Relaxed crystal structures

Co3Al2B2 (Cmmm), relaxed in r2SCAN:
{"group": "Cmmm", "cell": {"a": 2.96, "b": 16.533, "c": 2.763}, "sites": [["Co", "2a", 0, 0, 0], ["Co", "4i", 0, 0.1819, 0], ["Al", "4j", 0, 0.4176, 0.5], ["B", "4j", 0, 0.279, 0.5]]}

MnCo3B4 (Pm), relaxed in r2SCAN:
{"group": "Pm", "cell": {"a": 3.936, "b": 3.002, "c": 5.294, "beta": 90.93}, "sites": [["Mn", "1a", 0, 0, 0], ["Co", "1a", 0.2485, 0, 0.4946], ["Co", "1b", 0.4947, 0.5, 0.1418], ["Co", "1b", 0.7524, 0.5, 0.6443], ["B", "1a", 0.4974, 0, 0.8478], ["B", "1a", 0.7454, 0, 0.3617], ["B", "1b", 0.2615, 0.5, 0.7788], ["B", "1b", 0.9909, 0.5, 0.2968]]}

Gd2Co7B3 (P6/mmm), relaxed in r2SCAN:
{"group": "P6/mmm", "cell": {"a": 5.061, "c": 12.584}, "sites": [["Gd", "1a", 0, 0, 0], ["Gd", "1b", 0, 0, 0.5], ["Gd", "2e", 0, 0, 0.2639], ["Co", "2c", "1/3", "2/3", 0], ["Co", "6i", 0.5, 0, 0.1538], ["Co", "6i", 0.5, 0, 0.3854], ["B", "2d", "1/3", "2/3", 0.5], ["B", "4h", "1/3", "2/3", 0.2714]]}
